Relaxed crystal structures

MoPd3Pt3 (P63/m), relaxed in r2SCAN:
{"group": "P6_3/m", "cell": {"a": 7.348, "c": 4.504}, "sites": [["Mo", "2c", "1/3", "2/3", 0.25], ["Pd", "6h", 0.0563, 0.2437, 0.25], ["Pt", "6h", 0.4784, 0.3827, 0.25]]}

Ca3MoN3 (P63/m), relaxed in r2SCAN:
{"group": "P6_3/m", "cell": {"a": 7.502, "c": 5.055}, "sites": [["Mo", "2c", "1/3", "2/3", 0.25], ["Ca", "6h", 0.3453, 0.1072, 0.25], ["N", "6h", 0.2709, 0.394, 0.25]]}

MoOs6 (P63/m), relaxed in r2SCAN:
{"group": "P6_3/m", "cell": {"a": 7.276, "c": 4.342}, "sites": [["Mo", "2c", "1/3", "2/3", 0.25], ["Os", "6h", 0.0457, 0.2362, 0.25], ["Os", "6h", 0.474, 0.3786, 0.25]]}

Mo3O3N (P63/m), relaxed in r2SCAN:
{"group": "P6_3/m", "cell": {"a": 8.309, "c": 2.829}, "sites": [["N", "2c", "1/3", "2/3", 0.25], ["Mo", "6h", 0.4825, 0.1182, 0.25], ["O", "6h", 0.3609, 0.296, 0.25]]}

Mo3O3N (P63/m), relaxed in PBEsol:
{"group": "P6_3/m", "cell": {"a": 8.237, "c": 2.827}, "sites": [["N", "2c", "1/3", "2/3", 0.25], ["Mo", "6h", 0.4827, 0.12, 0.25], ["O", "6h", 0.3596, 0.2963, 0.25]]}

BaMo3S3 (P63/m), relaxed in r2SCAN:
{"group": "P6_3/m", "cell": {"a": 8.697, "c": 4.426}, "sites": [["Ba", "2c", "1/3", "2/3", 0.25], ["Mo", "6h", 0.0376, 0.1911, 0.25], ["S", "6h", 0.3683, 0.2937, 0.25]]}

Mo3O4 (P63/m), relaxed in r2SCAN:
{"group": "P6_3/m", "cell": {"a": 8.5, "c": 2.792}, "sites": [["O", "2c", "1/3", "2/3", 0.25], ["Mo", "6h", 0.4793, 0.1135, 0.25], ["O", "6h", 0.3716, 0.3007, 0.25]]}

Ba3MoN3 (P63/m), relaxed in r2SCAN:
{"group": "P6_3/m", "cell": {"a": 8.453, "c": 5.56}, "sites": [["Mo", "2c", "1/3", "2/3", 0.25], ["Ba", "6h", 0.3571, 0.0879, 0.25], ["N", "6h", 0.3138, 0.4396, 0.25]]}

La3MoC3 (P63/m), relaxed in r2SCAN:
{"group": "P6_3/m", "cell": {"a": 8.127, "c": 5.274}, "sites": [["Mo", "2c", "1/3", "2/3", 0.25], ["La", "6h", 0.3603, 0.084, 0.25], ["C", "6h", 0.3078, 0.4166, 0.25]]}
